Relaxed point defects in Li4Ca4Sb3As (P-62m)

Each is one defect in a periodic cell, named by the atoms that it adds and removes. Nearby atoms may have rearranged, and its site needn't be the most stable one. Unless it was free, the lattice is the bulk crystal's, which may come from another functional.

One interstitial Sb atom (As9Ca36Li36Sb28, charge +2, atomic moments summing to 0.5 μB), loosely relaxed in r2SCAN+rVV10:
109
Lattice="0 0 13.4089 14.9336 0 0 7.4668 12.9329 0" pbc="T T T"
As 6.288 1.543 2.226
Ca 9.018 2.72 2.233
Ca 16.492 2.705 2.232
Ca 12.732 3.792 2.233
Ca 5.206 4.111 2.234
Ca 8.241 6.448 2.233
As 11.246 6.442 2.232
Ca 15.584 6.409 2.232
As 18.584 6.609 2.231
Ca 5.353 9.101 2.232
Ca 12.802 9.075 2.233
Ca 16.717 9.782 2.233
Ca 9.069 10.101 2.233
Sb 15.298 12.522 2.237
Ca 11.48 12.813 2.232
Sb 7.528 12.871 2.233
Ca 19.209 12.886 2.232
Li 14.055 1.503 4.468
Sb 11.183 2.14 4.474
Sb 3.763 2.195 4.469
Sb 7.465 4.348 4.499
Sb 14.966 4.281 4.479
Li 10.376 4.969 4.489
Li 17.803 5.039 4.497
Li 12.928 6.429 4.479
Li 5.463 6.511 4.529
Li 10.404 7.881 4.484
Sb 7.502 8.545 4.488
Sb 14.951 8.544 4.502
Sb 11.255 10.711 4.497
Sb 18.697 10.717 4.497
Li 6.607 11.351 4.478
Li 9.241 12.89 4.523
Li 17.843 7.906 4.564
Li 14.087 11.311 4.609
Li 16.764 12.873 4.653
Li 6.626 1.536 4.777
Ca 9.008 2.633 6.728
Ca 12.735 3.798 6.705
Ca 5.263 3.889 6.745
Ca 8.229 6.449 6.741
As 11.232 6.424 6.71
Ca 15.645 6.442 6.729
As 3.74 6.455 6.716
Ca 12.751 9.014 6.727
Ca 5.3 9.073 6.727
Ca 9.069 10.165 6.718
Ca 16.472 10.234 6.721
Sb 7.505 12.902 6.715
Ca 11.904 12.894 6.724
As 14.972 12.893 6.723
Ca 19.302 12.902 6.723
Ca 1.562 2.707 6.754
Li 6.636 1.461 8.939
Li 14.053 1.518 8.938
Sb 11.201 2.14 8.936
Sb 3.782 2.153 8.937
Sb 7.487 4.296 8.936
Sb 14.933 4.307 8.936
Li 2.897 5.009 8.936
Li 10.382 4.954 8.934
Li 12.934 6.42 8.936
Li 5.472 6.47 8.935
Li 10.401 7.887 8.936
Li 17.829 7.928 8.938
Sb 7.502 8.574 8.937
Sb 14.954 8.587 8.938
Sb 11.259 10.731 8.939
Sb 18.674 10.733 8.938
Li 6.608 11.349 8.936
Li 14.1 11.407 8.937
Li 9.289 12.898 8.938
Li 16.652 12.901 8.937
Ca 9.01 2.635 11.145
Ca 16.495 2.708 11.122
Ca 5.263 3.892 11.129
Ca 8.23 6.45 11.131
Ca 15.644 6.442 11.147
Ca 12.752 9.012 11.148
Ca 5.301 9.073 11.145
Ca 19.3 12.902 11.149
Ca 12.735 3.8 11.168
As 11.231 6.424 11.162
As 3.739 6.457 11.156
Ca 9.07 10.164 11.156
Ca 16.473 10.234 11.153
Sb 7.504 12.901 11.158
Ca 11.904 12.895 11.151
As 14.974 12.895 11.153
Li 6.628 1.54 13.089
Li 16.761 12.875 13.222
Li 5.464 6.512 13.344
Li 17.844 7.907 13.31
Li 14.09 11.311 13.267
Li 14.054 1.504 13.406
Sb 11.185 2.139 13.396
Sb 3.764 2.196 13.405
Sb 7.466 4.35 13.376
Sb 14.963 4.279 13.395
Li 10.376 4.97 13.386
Li 17.805 5.041 13.377
Li 12.93 6.428 13.396
Li 10.405 7.882 13.39
Sb 7.501 8.547 13.389
Sb 14.951 8.544 13.374
Sb 11.257 10.711 13.378
Sb 18.698 10.718 13.377
Li 6.61 11.353 13.394
Li 9.241 12.889 13.351

One interstitial Sb atom (As9Ca36Li36Sb28, charge -2, atomic moments summing to 0.3 μB), relaxed in r2SCAN+rVV10:
109
Lattice="0 0 13.4089 14.9336 0 0 7.4668 12.9329 0" pbc="T T T"
Li 1.832 0 0.001
Li 7.726 0 0.007
Sb 10.093 0.006 -0.001
Li 14.22 1.658 0.001
Sb 3.683 2.217 0.003
Sb 11.565 2.625 0.001
Sb 7.489 4.28 0.002
Sb 15.025 4.447 0.002
Li 2.936 5.003 0.002
Li 10.388 5.076 0.003
Li 5.47 6.47 0.001
Li 12.939 6.47 0.001
Li 10.403 7.928 0.002
Li 17.853 7.851 0.003
Sb 7.558 8.487 0.002
Sb 14.957 8.652 0.001
Sb 19.025 10.304 0.002
Sb 11.149 10.715 0.003
Li 6.752 11.273 0.001
Ca 9.016 2.323 2.039
Ca 16.483 10.611 2.035
Ca 12.07 0 2.23
Ca 8.231 6.367 2.239
Ca 15.698 6.567 2.239
Sb 0.213 -0.001 2.251
Ca 16.537 2.842 2.26
Ca 5.309 3.796 2.27
Ca 12.772 4.006 2.323
As 3.757 6.35 2.277
As 11.224 6.58 2.276
Ca 5.306 8.925 2.321
Ca 12.773 9.138 2.27
Ca 9.074 10.09 2.26
Ca 11.677 12.93 2.257
As 7.075 -0.001 2.399
Sb 11.206 2.156 4.443
Li 10.36 4.954 4.442
Li 17.828 7.978 4.442
Sb 18.674 10.776 4.443
Li 1.829 0 4.53
Li 9.12 0 4.451
Li 6.538 1.468 4.483
Li 14.098 1.576 4.469
Sb 3.734 2.197 4.512
Sb 7.536 4.236 4.451
Sb 14.957 4.409 4.505
Li 2.918 5.019 4.504
Li 5.486 6.391 4.499
Li 12.953 6.542 4.501
Li 10.385 7.912 4.504
Sb 7.49 8.523 4.504
Sb 15.002 8.697 4.452
Sb 11.2 10.734 4.512
Li 6.631 11.355 4.468
Li 14.005 11.463 4.483
Sb 0.029 -0.001 6.706
As 7.455 -0.001 6.708
Ca 11.816 0.003 6.706
Ca 8.99 2.573 6.706
Ca 16.505 2.771 6.706
Ca 5.316 3.828 6.706
Ca 12.715 3.849 6.705
As 3.771 6.449 6.707
Ca 8.218 6.37 6.705
As 11.238 6.481 6.706
Ca 15.686 6.563 6.706
Ca 5.251 9.08 6.705
Ca 12.779 9.106 6.706
Ca 9.041 10.161 6.706
Ca 16.455 10.357 6.706
Ca 11.885 12.929 6.706
Li 1.828 -0.001 8.88
Li 6.536 1.467 8.933
Li 14.099 1.577 8.943
Sb 3.733 2.197 8.899
Sb 14.957 4.409 8.905
Li 2.917 5.02 8.907
Li 5.486 6.392 8.912
Li 12.953 6.541 8.911
Li 10.385 7.911 8.906
Sb 7.49 8.523 8.906
Sb 11.199 10.734 8.9
Li 6.632 11.354 8.944
Li 14.003 11.464 8.933
Li 9.12 0 8.961
Sb 11.206 2.158 8.97
Sb 7.536 4.236 8.96
Li 10.359 4.954 8.969
Li 17.827 7.978 8.969
Sb 15.004 8.696 8.961
Sb 18.674 10.775 8.967
As 14.536 12.931 11.022
Ca 5.308 3.797 11.142
Ca 12.771 4.007 11.088
As 3.756 6.351 11.135
As 11.223 6.578 11.136
Ca 5.304 8.924 11.09
Ca 12.772 9.137 11.142
Sb 0.213 0 11.16
Ca 12.07 -0.001 11.18
Ca 16.536 2.843 11.152
Ca 8.232 6.367 11.174
Ca 15.699 6.566 11.174
Ca 9.074 10.09 11.153
Ca 11.671 12.93 11.155
Ca 9.014 2.322 11.373
Ca 16.482 10.611 11.377
Li 6.302 1.762 13.403
Li 13.768 11.172 13.402

One interstitial Li atom (As9Ca36Li37Sb27, charge +1), loosely relaxed in r2SCAN+rVV10:
109
Lattice="0 0 13.4089 14.9336 0 0 7.4668 12.9329 0" pbc="T T T"
Li 1.795 0 -0.001
Li 12.932 -0.001 -0.001
Li 6.625 1.485 -0.001
Li 14.314 1.837 -0.001
Sb 3.748 2.164 0
Sb 7.47 4.296 -0.001
Sb 14.962 4.417 0
Li 10.35 4.983 0
Li 17.832 5.033 -0.001
Li 5.45 6.454 -0.001
Li 12.917 6.477 -0.001
Li 10.367 7.9 -0.001
Li 17.818 7.95 -0.001
Sb 11.215 10.768 0
Sb 18.668 10.802 0
Li 6.852 11.096 0
Li 14.091 11.447 -0.001
Ca 4.464 0.006 2.229
As 7.511 -0.001 2.243
Sb 14.821 -0.001 2.18
Ca 8.959 2.642 2.238
Ca 1.6 2.746 2.249
Ca 12.71 3.833 2.236
Ca 5.245 3.856 2.23
Ca 8.182 6.431 2.246
As 11.2 6.461 2.234
Ca 15.649 6.516 2.247
As 18.667 6.471 2.233
Ca 5.252 9.096 2.234
Ca 12.726 9.068 2.23
Ca 9.057 10.179 2.25
Ca 16.415 10.281 2.238
Ca 11.597 0.004 2.438
Li 1.768 -0.001 4.456
Li 9.083 -0.001 4.527
Li 6.595 1.488 4.473
Li 14.011 1.56 4.48
Sb 3.749 2.161 4.46
Sb 11.147 2.214 4.5
Sb 7.446 4.311 4.471
Sb 14.925 4.342 4.464
Li 10.332 4.997 4.482
Li 17.823 5.015 4.476
Li 5.439 6.464 4.462
Li 12.906 6.468 4.463
Li 10.358 7.917 4.476
Li 17.801 7.936 4.482
Sb 7.459 8.59 4.465
Sb 14.913 8.621 4.471
Sb 18.613 10.718 4.501
Sb 11.217 10.771 4.459
Li 14.06 11.444 4.473
Li 21.476 11.371 4.479
Ca 4.414 0.006 6.704
As 7.452 -0.001 6.703
Ca 11.759 0.004 6.703
Sb 14.92 -0.001 6.703
Ca 8.931 2.643 6.704
Ca 1.58 2.726 6.704
Ca 5.23 3.846 6.704
Ca 12.706 3.866 6.703
As 18.652 6.449 6.703
Ca 8.164 6.455 6.704
As 11.184 6.482 6.704
Ca 15.631 6.489 6.704
Ca 5.247 9.063 6.703
Ca 12.71 9.078 6.703
Ca 9.038 10.2 6.703
Ca 16.388 10.281 6.703
Li 9.083 -0.001 8.88
Li 6.595 1.488 8.935
Li 14.011 1.561 8.927
Sb 3.749 2.161 8.947
Sb 11.147 2.214 8.907
Sb 7.447 4.311 8.937
Sb 14.924 4.342 8.942
Li 10.332 4.997 8.926
Li 17.822 5.015 8.932
Li 5.439 6.464 8.944
Li 12.906 6.468 8.944
Li 10.358 7.917 8.931
Li 17.801 7.936 8.926
Sb 7.457 8.59 8.943
Sb 14.914 8.621 8.937
Sb 18.613 10.718 8.908
Sb 11.216 10.771 8.948
Li 14.06 11.444 8.935
Li 21.476 11.371 8.927
Li 1.768 -0.001 8.951
Ca 11.597 0.004 10.969
Ca 4.465 0.006 11.179
As 7.51 -0.001 11.164
Sb 14.821 -0.001 11.227
Ca 8.958 2.643 11.169
Ca 1.6 2.747 11.158
Ca 12.711 3.833 11.172
Ca 5.245 3.855 11.178
Ca 8.183 6.431 11.162
As 11.2 6.461 11.174
Ca 15.649 6.515 11.161
As 18.668 6.472 11.174
Ca 5.252 9.097 11.173
Ca 12.724 9.068 11.178
Ca 9.057 10.178 11.158
Ca 16.416 10.282 11.169
Sb 11.2 2.129 13.407
Sb 7.494 8.515 13.407
Sb 14.936 8.635 13.407
Li 16.63 12.931 13.407

One interstitial Ca atom (As9Ca37Li36Sb27, charge +1, atomic moments summing to 0.3 μB), loosely relaxed in r2SCAN+rVV10:
109
Lattice="0 0 13.4089 14.9336 0 0 7.4668 12.9329 0" pbc="T T T"
Li 9.285 0.145 0.036
Li 14.063 1.572 0.043
Li 6.662 1.664 0.035
Sb 3.793 2.179 0.049
Sb 14.96 4.345 0.038
Li 2.913 5.034 0.043
Li 5.459 6.496 0.047
Sb 7.456 8.618 0.042
Li 21.512 11.408 0.046
Li 1.773 0.02 0.064
Sb 11.218 2.204 0.053
Sb 7.475 4.364 0.052
Li 10.347 4.983 0.059
Li 12.924 6.394 0.094
Li 10.295 7.888 0.087
Li 17.84 7.945 0.065
Sb 14.973 8.512 0.107
Sb 11.107 10.73 0.104
Sb 18.633 10.79 0.051
Sb 0.017 0.031 2.286
Ca 4.37 0.037 2.328
Ca 11.804 0.026 2.282
As 7.516 0.063 2.308
Ca 9.006 2.7 2.285
Ca 16.523 2.76 2.276
Ca 12.757 3.83 2.286
Ca 5.274 3.893 2.281
As 11.184 6.437 2.287
As 3.753 6.49 2.288
Ca 8.157 6.476 2.287
Ca 15.682 6.45 2.311
Ca 12.69 9.006 2.31
Ca 5.268 9.114 2.278
Ca 8.994 10.213 2.316
Ca 16.496 10.273 2.332
Li 1.783 0.028 4.515
Li 9.178 0.056 4.497
Li 6.643 1.532 4.499
Li 14.056 1.574 4.519
Sb 3.766 2.22 4.508
Sb 11.198 2.191 4.51
Sb 7.471 4.34 4.508
Sb 14.954 4.355 4.523
Li 2.913 5.037 4.523
Li 10.343 4.978 4.509
Li 12.917 6.42 4.495
Li 5.461 6.491 4.517
Li 10.322 7.893 4.501
Li 17.841 7.953 4.519
Sb 7.467 8.612 4.529
Sb 14.933 8.625 4.517
Sb 11.233 10.762 4.521
Sb 18.684 10.787 4.507
Li 6.586 11.408 4.522
Li 14.081 11.457 4.521
As 7.528 0.087 6.629
Ca 11.797 0.029 6.747
Ca 4.359 0.078 6.701
Ca 9 2.689 6.739
Ca 16.519 2.773 6.75
Ca 12.744 3.834 6.745
Ca 5.28 3.885 6.748
As 11.17 6.416 6.744
Ca 8.163 6.464 6.745
Ca 12.65 8.928 6.677
Ca 5.277 9.117 6.749
Ca 16.53 10.285 6.701
Sb 0.029 0.027 6.75
Ca 15.662 6.503 6.751
As 18.676 6.497 6.751
Ca 9.051 10.226 6.751
Li 13.972 11.285 7.967
Li 1.801 0.027 8.967
Li 9.12 0.004 8.964
Li 6.632 1.462 8.973
Li 14.059 1.577 8.978
Sb 3.77 2.203 8.981
Sb 11.207 2.189 8.965
Sb 7.465 4.343 8.966
Sb 14.951 4.382 8.984
Li 2.914 5.04 8.978
Li 10.34 4.973 8.966
Li 12.905 6.444 8.978
Li 5.463 6.494 8.975
Li 10.346 7.893 8.981
Li 17.832 7.968 8.966
Sb 7.489 8.621 8.977
Sb 14.888 8.708 8.96
Sb 11.323 10.769 8.959
Sb 18.665 10.778 8.974
Li 21.518 11.407 8.978
Li 13.921 11.186 10.22
Sb 0.03 0.025 11.213
Ca 4.302 0.031 11.217
Ca 11.786 0.032 11.205
As 7.618 0.218 11.211
Ca 9.053 2.78 11.2
Ca 16.524 2.767 11.22
Ca 12.749 3.829 11.214
Ca 5.289 3.881 11.209
As 11.148 6.383 11.226
Ca 8.15 6.465 11.215
Ca 15.669 6.49 11.207
As 18.675 6.495 11.212
Ca 5.269 9.12 11.219
Ca 9.033 10.217 11.203
Ca 16.511 10.225 11.214
Ca 12.636 8.903 11.326
Ca 14.108 11.493 13.374

As in place of one Li atom (As10Ca36Li35Sb27, charge -2), loosely relaxed in r2SCAN+rVV10:
108
Lattice="0 0 13.4089 14.9336 0 0 7.4668 12.9329 0" pbc="T T T"
Li 1.789 -0.001 0.031
Li 14.127 1.609 0.023
Sb 3.738 2.176 0.016
Sb 7.485 4.28 0.005
Sb 15 4.403 0.008
Li 2.931 5.005 0.006
Li 10.39 4.984 0.025
Li 5.479 6.421 0.002
Li 12.946 6.503 0.003
Li 10.398 7.923 0.006
Li 17.861 7.941 0.029
Sb 7.535 8.526 0.008
Sb 11.209 10.755 0.012
Li 6.659 11.32 0.023
Sb 11.411 2.329 0.062
Sb 18.874 10.604 0.064
Ca 8.954 2.382 2.066
Ca 16.409 10.549 2.058
Ca 11.857 0.004 2.158
Ca 16.533 2.776 2.249
Ca 5.307 3.767 2.237
Ca 8.216 6.396 2.236
Ca 15.683 6.542 2.237
Ca 12.782 9.154 2.237
Ca 9.06 10.147 2.249
Ca 4.359 0.005 2.261
Ca 12.752 3.919 2.275
As 3.767 6.39 2.254
As 11.232 6.54 2.254
Ca 5.29 9.01 2.276
Sb 7.545 12.929 2.255
As 7.234 0.003 2.464
Sb 11.163 2.155 4.45
Li 10.344 4.95 4.44
Li 17.811 7.984 4.437
Sb 18.629 10.776 4.446
Li 9.083 -0.001 4.479
Li 6.556 1.467 4.525
Li 14.03 1.552 4.458
Sb 3.732 2.186 4.503
Sb 7.502 4.263 4.456
Sb 14.939 4.373 4.491
Li 2.908 5.017 4.48
Li 5.467 6.422 4.465
Li 12.935 6.508 4.466
Li 10.376 7.913 4.48
Sb 7.471 8.555 4.489
Sb 14.97 8.67 4.455
Sb 11.198 10.745 4.502
Li 21.496 11.378 4.459
Li 14.022 11.467 4.522
Li 9.259 12.932 4.497
Ca 4.403 0.004 6.708
As 7.452 -0.001 6.715
Ca 11.76 0.002 6.713
Sb 14.912 -0.001 6.706
Ca 8.971 2.595 6.713
Ca 16.483 2.744 6.704
Ca 12.7 3.831 6.703
Ca 5.269 3.86 6.699
Ca 8.19 6.415 6.701
As 3.742 6.463 6.705
As 11.211 6.467 6.703
Ca 15.655 6.525 6.701
Ca 12.745 9.067 6.699
Ca 20.173 9.095 6.702
Ca 9.007 10.181 6.704
Ca 16.43 10.332 6.714
Li 6.547 1.533 8.836
Li 14.008 11.408 8.847
Sb 3.715 2.193 8.9
Sb 7.49 4.289 8.932
Sb 14.927 4.363 8.934
Li 2.9 5.019 8.934
Li 12.929 6.489 8.948
Li 10.366 7.91 8.932
Sb 7.459 8.566 8.936
Sb 14.955 8.641 8.937
Sb 11.183 10.737 8.904
Li 9.221 12.931 8.906
Li 9.066 0 9.04
Li 14.02 1.544 8.972
Sb 11.181 2.164 8.96
Li 10.353 4.958 8.963
Li 5.465 6.438 8.952
Li 17.827 7.967 8.956
Sb 18.65 10.765 8.957
Li 21.486 11.386 8.971
As 6.983 0.023 10.866
Ca 4.162 0.006 11.165
Ca 16.52 2.77 11.181
Ca 5.302 3.758 11.167
Ca 12.742 3.882 11.184
As 3.766 6.41 11.167
Ca 8.206 6.402 11.18
As 11.229 6.516 11.167
Ca 15.677 6.529 11.179
Ca 5.28 9.045 11.183
Ca 12.767 9.152 11.167
Ca 9.044 10.153 11.18
Sb 7.522 12.93 11.189
Ca 9.001 2.52 11.267
Ca 16.471 10.395 11.265
Ca 19.184 12.932 11.328
As 16.321 12.918 12.492
Li 14.16 11.551 13.343
Li 6.704 1.366 13.355
Sb 14.95 8.643 13.407

As in place of one Li atom (As10Ca36Li35Sb27, charge -4), loosely relaxed in r2SCAN+rVV10:
108
Lattice="0 0 13.4089 14.9336 0 0 7.4668 12.9329 0" pbc="T T T"
Sb 11.535 2.503 -0.001
Sb 7.497 4.254 0
Ca 8.975 2.188 1.948
Ca 16.442 10.748 1.943
Ca 11.786 -0.001 1.97
Ca 16.523 2.808 2.23
Ca 5.341 3.714 2.231
Ca 8.231 6.355 2.218
Ca 15.698 6.569 2.218
Ca 12.801 9.218 2.23
Ca 9.067 10.125 2.23
Sb 7.548 12.93 2.226
Ca 12.748 3.961 2.268
As 3.776 6.347 2.257
As 11.242 6.581 2.256
Ca 5.282 8.968 2.269
Ca 11.687 12.925 2.278
As 7.005 0 2.553
Li 9.033 0.001 4.431
Li 14.004 1.545 4.421
Sb 11.16 2.14 4.415
Li 10.338 4.932 4.421
Li 17.806 7.997 4.421
Sb 18.626 10.789 4.41
Li 21.47 11.383 4.421
Li 6.497 1.474 4.548
Sb 3.688 2.207 4.517
Sb 7.5 4.254 4.453
Sb 14.924 4.39 4.482
Li 2.901 5.019 4.478
Li 5.469 6.402 4.459
Li 12.936 6.529 4.459
Li 10.368 7.91 4.477
Sb 7.46 8.539 4.48
Sb 14.969 8.678 4.453
Sb 11.155 10.723 4.519
Li 13.964 11.457 4.547
Li 9.223 12.931 4.501
Ca 8.955 2.581 6.699
Ca 16.449 2.759 6.699
Ca 12.683 3.823 6.699
Ca 5.273 3.858 6.7
Ca 8.186 6.383 6.699
As 3.74 6.468 6.7
As 11.207 6.461 6.699
Ca 15.654 6.539 6.699
Ca 12.732 9.076 6.7
Ca 20.147 9.108 6.698
Ca 8.989 10.173 6.698
Ca 16.429 10.353 6.699
Ca 11.85 12.927 6.699
As 14.903 12.931 6.7
Ca 19.21 12.93 6.699
Sb 22.357 12.93 6.699
Li 6.496 1.471 8.853
Sb 3.684 2.206 8.879
Sb 7.501 4.253 8.944
Sb 14.925 4.392 8.914
Li 2.899 5.019 8.92
Li 5.466 6.403 8.939
Li 12.933 6.528 8.938
Li 10.366 7.91 8.92
Sb 7.459 8.539 8.915
Sb 14.969 8.677 8.944
Sb 11.151 10.722 8.878
Li 13.963 11.457 8.852
Li 9.223 12.93 8.895
Li 9.032 -0.001 8.965
Li 14.004 1.545 8.977
Sb 11.158 2.141 8.981
Li 10.338 4.933 8.978
Li 17.805 7.996 8.977
Sb 18.624 10.789 8.984
Li 21.47 11.383 8.977
As 14.469 12.93 10.847
Ca 12.748 3.964 11.127
As 3.775 6.349 11.141
As 11.242 6.581 11.141
Ca 5.278 8.969 11.127
Ca 11.684 12.927 11.12
Ca 16.523 2.808 11.168
Ca 5.341 3.715 11.168
Ca 8.231 6.354 11.181
Ca 15.697 6.568 11.181
Ca 12.801 9.22 11.167
Ca 9.065 10.124 11.168
Sb 7.549 12.929 11.172
Ca 8.974 2.186 11.45
Ca 19.251 12.931 11.427
Ca 16.442 10.747 11.453
Li 1.801 -0.001 13.404
Li 6.718 1.295 13.402
Li 14.175 1.655 13.402
Sb 3.731 2.166 13.406
Sb 15.032 4.444 13.404
Li 2.951 4.994 13.404
Li 10.401 5.007 13.403
Li 5.486 6.421 13.404
Li 12.955 6.514 13.404
Li 10.42 7.935 13.404
Li 17.865 7.917 13.404
Sb 7.568 8.488 13.404
Sb 14.966 8.675 13.403
Sb 19.001 10.419 13.405
Sb 11.197 10.763 13.406
Li 6.709 11.271 13.403
Li 14.171 11.632 13.398
As 16.688 12.93 13.405

As in place of one Li atom (As10Ca36Li35Sb27, charge -1, atomic moments summing to 0.5 μB), loosely relaxed in r2SCAN+rVV10:
108
Lattice="0 0 13.4089 14.9336 0 0 7.4668 12.9329 0" pbc="T T T"
Li 14.118 1.575 0.01
Sb 3.74 2.178 0.008
Sb 11.366 2.281 0.04
Sb 14.949 4.383 0.009
Li 2.916 5.004 0.01
Li 10.373 4.985 0.019
Li 5.463 6.427 0.005
Li 12.931 6.504 0.005
Li 10.382 7.923 0.009
Li 17.839 7.941 0.02
Sb 7.481 8.546 0.008
Sb 18.834 10.646 0.039
Sb 11.206 10.752 0.009
Li 6.653 11.354 0.009
Li 9.263 12.932 0.029
Ca 8.934 2.43 2.129
Ca 16.407 10.507 2.127
Ca 16.515 2.769 2.245
Ca 5.301 3.784 2.238
As 3.753 6.406 2.244
Ca 8.199 6.395 2.234
As 11.219 6.523 2.244
Ca 15.667 6.526 2.234
Ca 12.757 9.151 2.237
Ca 9.061 10.165 2.245
Ca 19.324 12.929 2.201
Ca 12.739 3.908 2.279
Ca 5.267 9.026 2.28
Sb 7.526 12.93 2.253
Ca 11.828 12.924 2.264
As 7.252 -0.001 2.453
Sb 11.165 2.16 4.445
Li 10.339 4.959 4.448
Li 17.805 7.971 4.448
Sb 18.633 10.771 4.444
Li 9.084 0 4.49
Li 6.548 1.463 4.521
Li 14.037 1.554 4.467
Sb 3.727 2.187 4.495
Sb 7.493 4.272 4.457
Sb 14.932 4.369 4.477
Li 2.9 5.015 4.476
Li 5.46 6.426 4.466
Li 12.927 6.505 4.466
Li 10.367 7.914 4.476
Sb 7.466 8.56 4.477
Sb 14.962 8.659 4.458
Sb 11.193 10.742 4.495
Li 6.571 11.375 4.466
Li 14.015 11.466 4.521
Li 9.259 12.932 4.492
Ca 8.962 2.6 6.709
Ca 16.488 2.749 6.706
Ca 12.709 3.844 6.698
Ca 5.269 3.856 6.698
Ca 8.186 6.413 6.699
As 3.738 6.458 6.703
As 11.206 6.471 6.703
Ca 15.652 6.505 6.698
Ca 12.724 9.079 6.698
Ca 20.168 9.09 6.698
Ca 9.032 10.185 6.706
Ca 16.437 10.336 6.71
Ca 11.865 12.925 6.708
As 14.914 12.931 6.723
Ca 19.238 12.928 6.706
Sb 22.392 12.93 6.706
Li 1.775 -0.001 8.909
Li 6.557 1.508 8.855
Sb 3.73 2.186 8.926
Sb 7.482 4.292 8.945
Sb 14.929 4.364 8.938
Li 2.897 5.016 8.934
Li 10.353 4.973 8.943
Li 5.457 6.439 8.942
Li 12.924 6.492 8.942
Li 10.364 7.912 8.934
Li 17.819 7.955 8.941
Sb 7.463 8.564 8.94
Sb 14.948 8.638 8.945
Sb 11.195 10.742 8.926
Li 14.022 11.421 8.856
Li 9.098 0 9.011
Li 14.041 1.552 8.952
Sb 11.189 2.17 8.958
Sb 18.655 10.76 8.958
Li 6.574 11.377 8.953
As 7.088 -0.001 10.95
Ca 8.999 2.569 11.211
Ca 16.507 2.775 11.181
Ca 5.293 3.792 11.178
Ca 12.745 3.888 11.163
As 3.749 6.424 11.172
Ca 8.192 6.407 11.182
As 11.214 6.504 11.172
Ca 15.661 6.511 11.182
Ca 5.271 9.045 11.162
Ca 12.747 9.143 11.178
Ca 9.054 10.161 11.181
Ca 16.473 10.362 11.209
Sb 7.539 12.931 11.176
Ca 11.677 12.922 11.181
Ca 19.272 12.929 11.233
As 16.531 12.93 12.536
Li 6.705 1.372 13.392
Sb 7.495 4.272 13.406
Sb 14.962 8.658 13.404
Li 14.173 11.558 13.39

As in place of one Li atom (As10Ca36Li35Sb27, charge -3, atomic moments summing to 0.4 μB), loosely relaxed in r2SCAN+rVV10:
108
Lattice="0 0 13.4089 14.9336 0 0 7.4668 12.9329 0" pbc="T T T"
Ca 16.462 10.752 1.953
Ca 19.299 12.909 2.046
Ca 8.937 2.277 2.053
Ca 16.521 2.808 2.234
Ca 5.314 3.73 2.228
Ca 8.232 6.368 2.221
As 11.248 6.565 2.25
Ca 15.68 6.571 2.221
Ca 12.801 9.219 2.238
Ca 9.063 10.118 2.234
Sb 7.554 12.927 2.228
Ca 4.223 0 2.277
Ca 12.735 3.942 2.286
As 3.756 6.348 2.251
Ca 5.293 8.953 2.268
As 14.508 12.91 2.509
Li 14.012 1.543 4.429
Sb 11.159 2.131 4.418
Li 10.341 4.932 4.429
Li 17.801 7.996 4.414
Sb 14.972 8.677 4.45
Sb 18.628 10.784 4.412
Li 21.481 11.374 4.428
Li 6.497 1.455 4.518
Sb 3.69 2.197 4.514
Sb 7.499 4.249 4.452
Sb 14.921 4.392 4.479
Li 2.899 5.02 4.478
Li 5.459 6.395 4.458
Li 12.935 6.528 4.457
Li 10.375 7.905 4.48
Sb 7.458 8.527 4.48
Sb 11.16 10.727 4.515
Li 13.972 11.45 4.524
Li 9.223 12.928 4.505
Li 16.494 12.92 4.464
Ca 8.961 2.573 6.699
Ca 16.455 2.76 6.699
Ca 5.265 3.847 6.699
Ca 12.685 3.825 6.698
Ca 8.185 6.384 6.699
As 3.737 6.462 6.699
As 11.207 6.461 6.699
Ca 15.651 6.54 6.699
Ca 12.738 9.078 6.7
Ca 20.155 9.092 6.698
Ca 8.988 10.163 6.699
Ca 16.427 10.34 6.699
Ca 11.842 12.926 6.699
As 14.897 12.925 6.7
Ca 19.213 12.928 6.7
Sb 22.359 12.927 6.699
Li 6.496 1.454 8.881
Sb 3.689 2.196 8.886
Sb 7.499 4.249 8.947
Sb 14.921 4.394 8.92
Li 2.898 5.02 8.921
Li 5.459 6.395 8.939
Li 12.935 6.528 8.942
Li 10.375 7.906 8.918
Sb 7.458 8.526 8.916
Sb 14.973 8.676 8.948
Sb 11.157 10.728 8.883
Li 13.971 11.449 8.874
Li 9.222 12.929 8.893
Li 16.494 12.92 8.935
Li 14.012 1.544 8.97
Sb 11.159 2.133 8.979
Li 10.341 4.933 8.967
Li 17.801 7.995 8.983
Sb 18.628 10.783 8.984
Li 21.481 11.374 8.971
As 14.506 12.909 10.89
Ca 4.221 0 11.122
Ca 12.733 3.943 11.111
As 3.756 6.349 11.148
As 11.248 6.564 11.149
Ca 5.291 8.953 11.129
Ca 16.519 2.808 11.165
Ca 5.313 3.731 11.17
Ca 8.232 6.369 11.178
Ca 15.681 6.57 11.179
Ca 12.8 9.22 11.16
Ca 9.061 10.118 11.164
Sb 7.554 12.927 11.17
Ca 8.939 2.28 11.342
Ca 16.46 10.748 11.442
Ca 19.297 12.909 11.352
As 9.387 0.279 13.396
Li 6.75 1.341 13.4
Li 14.171 1.609 13.403
Sb 3.723 2.167 13.403
Sb 11.479 2.387 13.404
Sb 7.497 4.261 13.402
Sb 14.965 4.426 13.403
Li 2.935 4.995 13.404
Li 10.386 4.988 13.405
Li 5.484 6.412 13.404
Li 12.946 6.538 13.404
Li 10.418 7.93 13.404
Li 17.867 7.927 13.405
Sb 7.568 8.486 13.403
Sb 14.982 8.708 13.404
Sb 18.981 10.444 13.404
Sb 11.2 10.766 13.404
Li 6.706 11.265 13.403
Li 14.083 11.634 13.402
Li 9.266 12.927 13.404
